Relaxed surfaces of CdZnSi2As4 (I-4)

Miller indices refer to the conventional cell with roughly a = 5.8 Å, c = 11.1 Å. A slab's termination, or an adsorbate's site, needn't be the most stable one. Unless it was free, the lattice is the bulk crystal's, which may come from another functional.

A (103) slab (32 As, 8 Cd, 16 Si and 8 Zn atoms), relaxed in r2SCAN with the first 22 atoms held:
64
Lattice="10.6212 0 0 3.1155 11.075 0 0 0 26.7234" pbc="T T F"
As 4.14 0.49 11.421
As 5.697 6.027 11.421
Cd 7.222 3.944 11.819
Cd 8.78 9.481 11.819
As 9.659 4.818 12.168
As 11.217 10.356 12.168
Si 10.975 2.888 12.59
Si 12.533 8.426 12.59
As 2.601 3.589 12.896
As 4.159 9.127 12.896
Si 4.107 1.833 13.362
Si 5.665 7.37 13.362
As 6.258 2.655 13.877
As 7.816 8.193 13.877
Zn 7.86 0.777 14.133
Zn 9.417 6.314 14.133
As 10.088 1.805 14.507
As 11.645 7.342 14.507
Cd 2.549 5.259 14.905
Cd 4.107 10.796 14.905
As 3.428 0.595 15.254
As 4.986 6.133 15.254
As 4.941 0.251 7.734
As 5.969 5.253 7.885
As 10.427 4.778 8.122
As 11.867 10.524 8.111
Si 2.707 0.058 8.238
Zn 8.098 4.13 8.472
Zn 9.641 9.643 8.523
Cd 1.352 2.645 8.62
As 4.08 3.824 8.919
Cd 2.599 8.571 9.007
As 5.197 9.002 8.966
Si 5.093 1.753 9.542
Si 6.528 7.005 9.451
As 8.791 7.718 9.769
As 7.352 2.258 9.874
Si 8.794 0.449 10.207
Si 10.332 5.918 10.156
As 10.934 1.355 10.787
As 12.472 6.826 10.786
Zn 3.498 4.973 10.992
Zn 5.001 10.548 11
Si 7.905 9.734 15.628
Si 6.22 4.199 15.697
As 8.483 4.918 16.033
As 10.14 10.482 16.055
Si 9.881 3.074 16.473
Si 11.644 8.671 16.46
As 1.509 3.725 16.875
As 3.247 9.353 17.018
Zn 3.347 2.105 17.2
Zn 4.926 7.491 17.295
As 7.054 8.773 17.645
Cd 8.91 6.851 17.722
As 5.265 3.521 17.774
Si 2.094 5.596 18.012
Si 0.304 0.227 18.185
Cd 6.679 1.026 18.168
As 9.302 1.881 18.469
As 11.329 7.432 18.496
Si 7.33 10.87 18.721
As 4.269 5.591 18.83
As 2.274 0.931 19.262

A (101) slab (24 As, 6 Cd, 12 Si and 6 Zn atoms), relaxed in r2SCAN with the first 24 atoms held:
48
Lattice="6.8285 0 0 -1.9825 10.4345 0 0 0 30.2695" pbc="T T F"
Cd 4.405 1.125 11.617
Cd 0 6.343 11.617
As 3.298 3.395 12.284
As -1.107 8.613 12.284
Zn 0.991 2.711 12.891
Zn 3.414 7.928 12.891
As -0.158 4.76 13.69
As 2.265 9.978 13.69
Si 4.405 4.297 14.164
Si 0 9.514 14.164
As 0.799 1.044 14.719
As 3.222 6.262 14.719
Si 5.397 0.665 15.438
Si 0.991 5.882 15.438
As 4.431 2.769 15.963
As 0.026 7.986 15.963
Cd 1.982 2.251 16.711
Cd 4.405 7.468 16.711
As 0.875 4.521 17.379
As 3.298 9.738 17.379
Zn 5.397 3.836 17.985
Zn 0.991 9.053 17.985
As 1.825 0.668 18.784
As 4.248 5.886 18.784
As 6.034 1.458 7.516
Zn 3.822 1.969 8.351
As 2.291 3.828 8.442
As 4.56 9.566 8.413
Si 0.105 3.037 9.13
As 5.746 5.107 9.423
Si 2.683 8.76 9.582
As 1.089 10.379 9.559
Si 3.58 4.688 10.253
Si -1.068 10.085 10.45
As 2.524 6.835 10.83
As 0.032 1.704 11.028
Si 6.388 0.185 19.286
Si 2.023 5.38 19.302
As 0.805 7.367 19.797
As 5.177 2.18 19.907
Si 2.884 1.841 20.593
Si 5.491 6.687 20.625
As 4.385 8.863 21.041
As 2.101 4.015 21.221
Cd -0.552 4.191 21.305
Cd 1.803 9.022 21.555
Zn -0.89 10.179 22.186
As 3.045 0.816 22.743
